Relaxed structures: ScSCl

In ScSCl, every S atom was replaced by Se or Te. Each began in the structure of ScSCl, and the atoms and the lattice relaxed within its symmetry.

ScSCl (Pmmn), relaxed in HSE06+D3 (VASP):
{"group": "Pmmn", "origin": 2, "cell": {"a": 3.681, "b": 5.089, "c": 7.598}, "sites": [["Cl", "2b", 0.25, 0.75, 0.3608], ["S", "2b", 0.25, 0.75, 0.9017], ["Sc", "2a", 0.25, 0.25, 0.8618]]}

ScSCl (Pmmn), relaxed in rev-vdW-DF2 (VASP):
{"group": "Pmmn", "origin": 2, "cell": {"a": 3.667, "b": 5.093, "c": 7.341}, "sites": [["Cl", "2b", 0.25, 0.75, 0.3724], ["S", "2b", 0.25, 0.75, 0.8944], ["Sc", "2a", 0.25, 0.25, 0.8594]]}

ScSCl (Pmmn), relaxed in LDA (GPAW):
{"group": "Pmmn", "origin": 2, "cell": {"a": 3.597, "b": 5.007, "c": 7.132}, "sites": [["Cl", "2b", 0.25, 0.75, 0.3762], ["S", "2b", 0.25, 0.75, 0.8911], ["Sc", "2a", 0.25, 0.25, 0.8587]]}

ScSCl (Pmmn), relaxed in optPBE-vdW (VASP):
{"group": "Pmmn", "origin": 2, "cell": {"a": 3.704, "b": 5.131, "c": 7.489}, "sites": [["Cl", "2b", 0.25, 0.75, 0.3682], ["S", "2b", 0.25, 0.75, 0.8975], ["Sc", "2a", 0.25, 0.25, 0.8602]]}

ScSeCl (Pmmn), relaxed in HSE06+D3 (VASP):
{"group": "Pmmn", "origin": 2, "cell": {"a": 3.749, "b": 5.354, "c": 7.583}, "sites": [["Cl", "2b", 0.25, 0.75, 0.3613], ["Sc", "2a", 0.25, 0.25, 0.8577], ["Se", "2b", 0.25, 0.75, 0.887]]}

ScSeCl (Pmmn), relaxed in rev-vdW-DF2 (VASP):
{"group": "Pmmn", "origin": 2, "cell": {"a": 3.734, "b": 5.356, "c": 7.382}, "sites": [["Cl", "2b", 0.25, 0.75, 0.3705], ["Sc", "2a", 0.25, 0.25, 0.8562], ["Se", "2b", 0.25, 0.75, 0.8791]]}

ScSeCl (Pmmn), relaxed in r2SCAN+D3(BJ) (VASP):
{"group": "Pmmn", "origin": 2, "cell": {"a": 3.743, "b": 5.348, "c": 7.374}, "sites": [["Cl", "2b", 0.25, 0.75, 0.3713], ["Sc", "2a", 0.25, 0.25, 0.8548], ["Se", "2b", 0.25, 0.75, 0.8818]]}

ScSeCl (Pmmn), relaxed in LDA (GPAW):
{"group": "Pmmn", "origin": 2, "cell": {"a": 3.66, "b": 5.251, "c": 7.178}, "sites": [["Cl", "2b", 0.25, 0.75, 0.3729], ["Sc", "2a", 0.25, 0.25, 0.8563], ["Se", "2b", 0.25, 0.75, 0.8752]]}

ScSeCl (Pmmn), relaxed in optPBE-vdW (VASP):
{"group": "Pmmn", "origin": 2, "cell": {"a": 3.774, "b": 5.405, "c": 7.513}, "sites": [["Cl", "2b", 0.25, 0.75, 0.3673], ["Sc", "2a", 0.25, 0.25, 0.8565], ["Se", "2b", 0.25, 0.75, 0.8824]]}

ScTeCl (Pmmn), relaxed in rev-vdW-DF2 (VASP):
{"group": "Pmmn", "origin": 2, "cell": {"a": 3.87, "b": 5.792, "c": 7.602}, "sites": [["Cl", "2b", 0.25, 0.75, 0.3609], ["Sc", "2a", 0.25, 0.25, 0.8509], ["Te", "2b", 0.25, 0.75, 0.8614]]}

ScTeCl (Pmmn), relaxed in r2SCAN+D3(BJ) (VASP):
{"group": "Pmmn", "origin": 2, "cell": {"a": 3.882, "b": 5.796, "c": 7.614}, "sites": [["Cl", "2b", 0.25, 0.75, 0.3612], ["Sc", "2a", 0.25, 0.25, 0.8497], ["Te", "2b", 0.25, 0.75, 0.8645]]}

ScTeCl (Pmmn), relaxed in LDA (GPAW):
{"group": "Pmmn", "origin": 2, "cell": {"a": 3.793, "b": 5.667, "c": 7.404}, "sites": [["Cl", "2b", 0.25, 0.75, 0.3598], ["Sc", "2a", 0.25, 0.25, 0.8532], ["Te", "2b", 0.25, 0.75, 0.8554]]}

ScTeCl (Pmmn), relaxed in optPBE-vdW (VASP):
{"group": "Pmmn", "origin": 2, "cell": {"a": 3.912, "b": 5.852, "c": 7.72}, "sites": [["Cl", "2b", 0.25, 0.75, 0.3594], ["Sc", "2a", 0.25, 0.25, 0.8503], ["Te", "2b", 0.25, 0.75, 0.8652]]}

ScSeCl (Pmmn), held on the lattice of ScSCl, relaxed in HSE06+D3 (VASP):
{"group": "Pmmn", "origin": 2, "cell": {"a": 3.681, "b": 5.089, "c": 7.597}, "sites": [["Cl", "2b", 0.25, 0.75, 0.3712], ["Sc", "2a", 0.25, 0.25, 0.849], ["Se", "2b", 0.25, 0.75, 0.8909]]}

ScSeCl (Pmmn), held on the lattice of ScSCl, relaxed in rev-vdW-DF2 (VASP):
{"group": "Pmmn", "origin": 2, "cell": {"a": 3.667, "b": 5.093, "c": 7.342}, "sites": [["Cl", "2b", 0.25, 0.75, 0.3802], ["Sc", "2a", 0.25, 0.25, 0.849], ["Se", "2b", 0.25, 0.75, 0.8798]]}

ScSeCl (Pmmn), held on the lattice of ScSCl, relaxed in r2SCAN+D3(BJ) (VASP):
{"group": "Pmmn", "origin": 2, "cell": {"a": 3.676, "b": 5.094, "c": 7.336}, "sites": [["Cl", "2b", 0.25, 0.75, 0.3812], ["Sc", "2a", 0.25, 0.25, 0.8471], ["Se", "2b", 0.25, 0.75, 0.8831]]}

ScSeCl (Pmmn), held on the lattice of ScSCl, relaxed in LDA (GPAW):
{"group": "Pmmn", "origin": 2, "cell": {"a": 3.597, "b": 5.007, "c": 7.133}, "sites": [["Cl", "2b", 0.25, 0.75, 0.382], ["Sc", "2a", 0.25, 0.25, 0.8503], ["Se", "2b", 0.25, 0.75, 0.875]]}

ScSeCl (Pmmn), held on the lattice of ScSCl, relaxed in optPBE-vdW (VASP):
{"group": "Pmmn", "origin": 2, "cell": {"a": 3.704, "b": 5.131, "c": 7.489}, "sites": [["Cl", "2b", 0.25, 0.75, 0.3772], ["Sc", "2a", 0.25, 0.25, 0.8484], ["Se", "2b", 0.25, 0.75, 0.8841]]}
